Relaxed structures: HfS2 on BiITe

In the stack, the two sheets are strained by up to about 3% to share a cell.

The stack (Bi3Hf4I3S8Te3), relaxed in r2SCAN+rVV10:
21
Lattice="7.4022 0 0 3.7011 6.4105 0 0 0 24.1646" pbc="T T F"
I 2.467 0.004 6.963
I 6.168 2.135 6.963
I 2.472 4.274 6.962
Bi 0 0.002 9.078
Bi 3.702 2.136 9.078
Bi 7.405 4.275 9.076
Te 8.63 2.144 10.829
Te 4.946 4.274 10.822
Te 8.634 6.405 10.831
S 2.163 1.233 14.324
S 5.864 1.242 14.32
S 4.003 4.444 14.331
S 7.71 4.44 14.313
Hf 0.309 0.171 15.727
Hf 4.011 0.168 15.728
Hf 2.158 3.376 15.728
Hf 5.863 3.375 15.728
S 4.011 2.306 17.129
S 7.711 2.308 17.132
S 5.863 5.512 17.13
S 9.56 5.513 17.131
